Relaxed structures: RbGaP

Films of RbGaP with (010) faces were cut to different thicknesses. Each has the bulk's composition, and bare surfaces. Indices refer to the conventional cell of the ordered crystal (C2/m). The in-plane lattice was held at the bulk's, and all atoms relaxed.

RbGaP (C2/m), relaxed in HSE06:
{"group": "C2/m", "cell": {"a": 10.631, "b": 3.983, "c": 8.425, "beta": 119.67}, "sites": [["Ga", "4i", 0.1414, 0.5, 0.04], ["P", "4i", 0.2151, 0.5, 0.8014], ["Rb", "4i", 0.0661, 0, 0.3534]]}

RbGaP (C2/m), relaxed in r2SCAN+SOC:
{"group": "C2/m", "cell": {"a": 10.645, "b": 3.983, "c": 8.363, "beta": 120.08}, "sites": [["Ga", "4i", 0.1411, 0.5, 0.0402], ["P", "4i", 0.2146, 0.5, 0.8002], ["Rb", "4i", 0.068, 0, 0.3569]]}

The (010) surface of RbGaP (C2/m), 4.0 Å film, relaxed in HSE06:
12
Lattice="9.7668 -0.1216 0 -2.6402 8.007 0 0 0 14.9793" pbc="T T F"
Rb 5.858 2.096 5.758
Rb 1.269 5.789 5.758
P 3.061 0.759 6.906
P 4.065 7.126 6.906
Ga 0.816 0.977 7.407
Ga 6.311 6.908 7.407
Ga 2.747 2.965 7.572
Ga 4.379 4.92 7.572
P 0.502 3.184 8.073
P 6.625 4.702 8.073
Rb 7.473 1.725 9.221
Rb -0.346 6.161 9.221

The (010) surface of RbGaP (C2/m), 4.0 Å film, relaxed in PBEsol:
12
Lattice="9.5756 0.0019 0 -2.4891 7.8504 0 0 0 14.9793" pbc="T T F"
Rb 5.777 2.19 5.761
Rb 1.31 5.662 5.761
P 3.049 0.758 6.863
P 4.038 7.094 6.863
Ga 0.81 0.975 7.414
Ga 6.276 6.877 7.414
Ga 2.733 2.951 7.566
Ga 4.353 4.901 7.566
P 0.494 3.168 8.116
P 6.592 4.684 8.116
Rb 7.342 1.738 9.218
Rb -0.256 6.115 9.218

The (010) surface of RbGaP (C2/m), 4.0 Å film, relaxed in r2SCAN:
12
Lattice="9.6976 -0.0548 0 -2.5673 7.9596 0 0 0 14.9793" pbc="T T F"
Rb 5.854 2.171 5.747
Rb 1.276 5.734 5.747
P 3.031 0.789 6.809
P 4.099 7.116 6.809
Ga 0.813 0.98 7.436
Ga 6.317 6.925 7.436
Ga 2.752 2.973 7.543
Ga 4.378 4.932 7.543
P 0.534 3.163 8.171
P 6.596 4.741 8.171
Rb 7.409 1.727 9.232
Rb -0.279 6.178 9.232

The (010) surface of RbGaP (C2/m), 4.0 Å film, relaxed in r2SCAN+SOC:
12
Lattice="9.6966 -0.0547 0 -2.5669 7.9594 0 0 0 14.9793" pbc="T T F"
Rb 5.854 2.171 5.747
Rb 1.276 5.734 5.747
P 3.031 0.789 6.809
P 4.099 7.116 6.809
Ga 0.813 0.98 7.436
Ga 6.317 6.925 7.436
Ga 2.752 2.973 7.544
Ga 4.378 4.932 7.544
P 0.534 3.163 8.17
P 6.596 4.741 8.17
Rb 7.408 1.727 9.232
Rb -0.278 6.178 9.232

The (010) surface of RbGaP (C2/m), 5.9 Å film, relaxed in HSE06:
18
Lattice="9.7668 -0.1216 0 -2.6402 8.007 0 0 0 16.9587" pbc="T T F"
Rb 4.357 2.059 5.867
Rb 2.769 5.827 5.867
P 1.098 3.099 6.424
P 6.028 4.786 6.424
Ga 0.901 0.903 6.933
Ga 6.225 6.982 6.933
P 2.721 0.619 8.479
Rb 7.707 2.423 8.479
Ga 2.436 3.156 8.479
Ga 4.691 4.73 8.479
Rb -0.58 5.462 8.479
P 4.406 7.266 8.479
Ga 0.901 0.903 10.025
Ga 6.225 6.982 10.025
P 1.098 3.099 10.534
P 6.028 4.786 10.534
Rb 4.357 2.059 11.091
Rb 2.769 5.827 11.091

The (010) surface of RbGaP (C2/m), 5.9 Å film, relaxed in PBEsol:
18
Lattice="9.5756 0.0019 0 -2.4891 7.8504 0 0 0 16.9587" pbc="T T F"
Rb 4.363 2.057 5.926
Rb 2.724 5.795 5.926
P 1.113 3.062 6.43
P 5.973 4.791 6.43
Ga 0.915 0.873 6.982
Ga 6.171 6.979 6.982
P 2.776 0.607 8.479
Rb 7.616 2.479 8.479
Ga 2.433 3.139 8.479
Ga 4.653 4.713 8.479
Rb -0.53 5.374 8.479
P 4.31 7.246 8.479
Ga 0.915 0.873 9.977
Ga 6.171 6.979 9.977
P 1.113 3.062 10.529
P 5.973 4.791 10.529
Rb 4.363 2.057 11.033
Rb 2.724 5.795 11.033

The (010) surface of RbGaP (C2/m), 5.9 Å film, relaxed in r2SCAN:
18
Lattice="9.6976 -0.0548 0 -2.5673 7.9596 0 0 0 16.9587" pbc="T T F"
Rb 4.406 2.052 5.897
Rb 2.724 5.853 5.897
P 1.109 3.076 6.426
P 6.022 4.829 6.426
Ga 0.909 0.885 6.94
Ga 6.222 7.02 6.94
P 2.733 0.614 8.479
Rb 7.696 2.472 8.479
Ga 2.443 3.154 8.479
Ga 4.687 4.751 8.479
Rb -0.565 5.432 8.479
P 4.397 7.291 8.479
Ga 0.909 0.885 10.019
Ga 6.222 7.02 10.019
P 1.109 3.076 10.533
P 6.022 4.829 10.533
Rb 4.406 2.052 11.061
Rb 2.724 5.853 11.061

The (010) surface of RbGaP (C2/m), 5.9 Å film, relaxed in r2SCAN+SOC:
18
Lattice="9.6966 -0.0547 0 -2.5669 7.9594 0 0 0 16.9587" pbc="T T F"
Rb 4.407 2.052 5.898
Rb 2.723 5.853 5.898
P 1.109 3.076 6.426
P 6.021 4.829 6.426
Ga 0.909 0.885 6.939
Ga 6.221 7.02 6.939
P 2.732 0.614 8.479
Rb 7.695 2.472 8.479
Ga 2.443 3.153 8.479
Ga 4.687 4.751 8.479
Rb -0.566 5.432 8.479
P 4.397 7.291 8.479
Ga 0.909 0.885 10.019
Ga 6.221 7.02 10.019
P 1.109 3.076 10.533
P 6.021 4.829 10.533
Rb 4.407 2.052 11.061
Rb 2.723 5.853 11.061

The (010) surface of RbGaP (C2/m), 7.9 Å film, relaxed in HSE06:
24
Lattice="9.7668 -0.1216 0 -2.6402 8.007 0 0 0 18.938" pbc="T T F"
Rb 4.338 2.048 5.909
Rb 2.789 5.837 5.909
P 1.131 3.088 6.462
P 5.996 4.797 6.462
Ga 0.953 0.893 7.072
Ga 6.174 6.992 7.072
Rb 7.877 2.34 8.134
Rb -0.751 5.546 8.134
Ga 2.47 3.15 8.512
Ga 4.657 4.735 8.512
P 2.743 0.644 8.584
P 4.383 7.241 8.584
Ga 1.094 0.793 10.426
P 0.82 3.298 10.354
P 6.307 4.587 10.354
Ga 6.033 7.093 10.426
Rb 5.453 1.481 10.804
Rb 1.674 6.404 10.804
Ga 2.61 3.05 11.866
Ga 4.516 4.836 11.866
P 2.433 0.855 12.476
P 4.694 7.031 12.476
Rb 8.993 1.773 13.029
Rb -1.866 6.112 13.029

The (010) surface of RbGaP (C2/m), 7.9 Å film, relaxed in PBEsol:
24
Lattice="9.5756 0.0019 0 -2.4891 7.8504 0 0 0 18.938" pbc="T T F"
Rb 4.331 2.043 5.987
Rb 2.756 5.81 5.987
P 1.138 3.078 6.484
P 5.949 4.775 6.484
Ga 0.956 0.88 7.082
Ga 6.13 6.972 7.082
Rb 7.777 2.394 8.181
Rb -0.691 5.459 8.181
Ga 2.464 3.138 8.533
Ga 4.623 4.715 8.533
P 2.745 0.644 8.596
P 4.341 7.208 8.596
P 0.798 3.282 10.342
P 6.289 4.57 10.342
Ga 1.079 0.788 10.405
Ga 6.007 7.064 10.405
Rb 5.342 1.534 10.757
Rb 1.745 6.318 10.757
Ga 2.587 3.046 11.856
Ga 4.5 4.807 11.856
P 2.406 0.849 12.454
P 4.681 7.004 12.454
Rb 8.788 1.885 12.951
Rb -1.702 5.967 12.951

The (010) surface of RbGaP (C2/m), 7.9 Å film, relaxed in r2SCAN:
24
Lattice="9.6976 -0.0548 0 -2.5673 7.9596 0 0 0 18.938" pbc="T T F"
Rb 4.384 2.037 5.933
Rb 2.746 5.868 5.933
P 1.136 3.079 6.446
P 5.994 4.826 6.446
Ga 0.952 0.888 7.046
Ga 6.178 7.017 7.046
Rb 7.857 2.387 8.173
Rb -0.727 5.518 8.173
Ga 2.474 3.157 8.493
Ga 4.656 4.748 8.493
P 2.721 0.654 8.585
P 4.409 7.251 8.585
Ga 1.091 0.796 10.445
P 0.844 3.298 10.353
P 6.286 4.606 10.353
Ga 6.039 7.109 10.445
Rb 5.405 1.51 10.765
Rb 1.725 6.394 10.765
Ga 2.613 3.064 11.892
Ga 4.517 4.841 11.892
P 2.429 0.874 12.492
P 4.701 7.031 12.492
Rb 8.879 1.86 13.005
Rb -1.749 6.044 13.005

The (010) surface of RbGaP (C2/m), 7.9 Å film, relaxed in r2SCAN+SOC:
24
Lattice="9.6966 -0.0547 0 -2.5669 7.9594 0 0 0 18.938" pbc="T T F"
Rb 4.385 2.037 5.933
Rb 2.745 5.868 5.933
P 1.136 3.078 6.446
P 5.994 4.826 6.446
Ga 0.952 0.888 7.046
Ga 6.178 7.017 7.046
Rb 7.857 2.387 8.174
Rb -0.727 5.518 8.174
Ga 2.474 3.157 8.493
Ga 4.656 4.748 8.493
P 2.721 0.654 8.585
P 4.409 7.251 8.585
Ga 1.091 0.796 10.445
P 0.844 3.298 10.353
P 6.286 4.606 10.353
Ga 6.039 7.109 10.445
Rb 5.405 1.511 10.764
Rb 1.725 6.394 10.764
Ga 2.613 3.064 11.892
Ga 4.517 4.84 11.892
P 2.429 0.874 12.492
P 4.701 7.031 12.492
Rb 8.877 1.861 13.005
Rb -1.747 6.044 13.005

The (010) surface of RbGaP (C2/m), 9.9 Å film, relaxed in HSE06:
30
Lattice="9.7668 -0.1216 0 -2.6402 8.007 0 0 0 20.9173" pbc="T T F"
Rb 4.328 2.059 5.896
Rb 2.799 5.826 5.896
P 1.094 3.113 6.459
P 6.033 4.772 6.459
Ga 0.918 0.903 6.98
Ga 6.209 6.982 6.98
Rb 7.916 2.353 8.236
Rb -0.789 5.532 8.236
P 2.665 0.608 8.523
Ga 2.43 3.133 8.509
Ga 4.697 4.752 8.509
P 4.462 7.277 8.523
Ga 1.084 0.772 10.459
Rb 5.014 1.666 10.459
P 0.941 3.211 10.459
P 6.186 4.674 10.459
Rb 2.113 6.219 10.459
Ga 6.043 7.113 10.459
P 2.665 0.608 12.395
Ga 2.43 3.133 12.408
Ga 4.697 4.752 12.408
P 4.462 7.277 12.395
Rb 7.916 2.353 12.681
Rb -0.789 5.532 12.681
Ga 0.918 0.903 13.937
Ga 6.209 6.982 13.937
P 1.094 3.113 14.458
P 6.033 4.772 14.458
Rb 4.328 2.059 15.021
Rb 2.799 5.826 15.021

The (010) surface of RbGaP (C2/m), 9.9 Å film, relaxed in PBEsol:
30
Lattice="9.5756 0.0019 0 -2.4891 7.8504 0 0 0 20.9173" pbc="T T F"
Rb 4.33 2.051 5.977
Rb 2.756 5.801 5.977
P 1.094 3.098 6.471
P 5.993 4.754 6.471
Ga 0.918 0.887 6.982
Ga 6.168 6.965 6.982
Rb 7.817 2.413 8.298
Rb -0.731 5.439 8.298
P 2.659 0.602 8.531
Ga 2.421 3.117 8.51
Ga 4.666 4.735 8.51
P 4.427 7.251 8.531
Ga 1.08 0.758 10.459
Rb 4.938 1.712 10.459
P 0.94 3.184 10.459
P 6.146 4.668 10.459
Rb 2.149 6.14 10.459
Ga 6.007 7.094 10.459
P 2.659 0.602 12.386
Ga 2.421 3.117 12.407
Ga 4.666 4.735 12.407
P 4.427 7.251 12.386
Rb 7.817 2.413 12.619
Rb -0.731 5.439 12.619
Ga 0.918 0.887 13.935
Ga 6.168 6.965 13.935
P 1.094 3.098 14.446
P 5.993 4.754 14.446
Rb 4.33 2.051 14.94
Rb 2.756 5.801 14.94

The (010) surface of RbGaP (C2/m), 9.9 Å film, relaxed in r2SCAN:
30
Lattice="9.6976 -0.0548 0 -2.5673 7.9596 0 0 0 20.9173" pbc="T T F"
Rb 4.373 2.049 5.917
Rb 2.758 5.855 5.917
P 1.097 3.102 6.45
P 6.034 4.803 6.45
Ga 0.918 0.894 6.958
Ga 6.212 7.01 6.958
Rb 7.888 2.405 8.271
Rb -0.758 5.5 8.271
P 2.654 0.609 8.514
Ga 2.434 3.133 8.493
Ga 4.697 4.772 8.493
P 4.476 7.295 8.514
Ga 1.084 0.764 10.459
Rb 5.002 1.691 10.459
P 0.959 3.198 10.459
P 6.172 4.707 10.459
Rb 2.128 6.214 10.459
Ga 6.046 7.141 10.459
P 2.654 0.609 12.404
Ga 2.434 3.133 12.424
Ga 4.697 4.772 12.424
P 4.476 7.295 12.404
Rb 7.888 2.405 12.646
Rb -0.758 5.5 12.646
Ga 0.918 0.894 13.959
Ga 6.212 7.01 13.959
P 1.097 3.102 14.468
P 6.034 4.803 14.468
Rb 4.373 2.049 15
Rb 2.758 5.855 15

The (010) surface of RbGaP (C2/m), 9.9 Å film, relaxed in r2SCAN+SOC:
30
Lattice="9.6966 -0.0547 0 -2.5669 7.9594 0 0 0 20.9173" pbc="T T F"
Rb 4.374 2.049 5.919
Rb 2.756 5.856 5.919
P 1.097 3.102 6.449
P 6.033 4.803 6.449
Ga 0.918 0.894 6.958
Ga 6.212 7.01 6.958
Rb 7.888 2.405 8.271
Rb -0.758 5.499 8.271
P 2.653 0.609 8.513
Ga 2.433 3.133 8.492
Ga 4.696 4.772 8.492
P 4.477 7.295 8.513
Ga 1.084 0.764 10.459
Rb 5 1.691 10.459
P 0.959 3.197 10.459
P 6.171 4.707 10.459
Rb 2.13 6.214 10.459
Ga 6.045 7.141 10.459
P 2.653 0.609 12.404
Ga 2.433 3.133 12.425
Ga 4.696 4.772 12.425
P 4.477 7.295 12.404
Rb 7.888 2.405 12.646
Rb -0.758 5.499 12.646
Ga 0.918 0.894 13.96
Ga 6.212 7.01 13.96
P 1.097 3.102 14.468
P 6.033 4.803 14.468
Rb 4.374 2.049 14.999
Rb 2.756 5.856 14.999
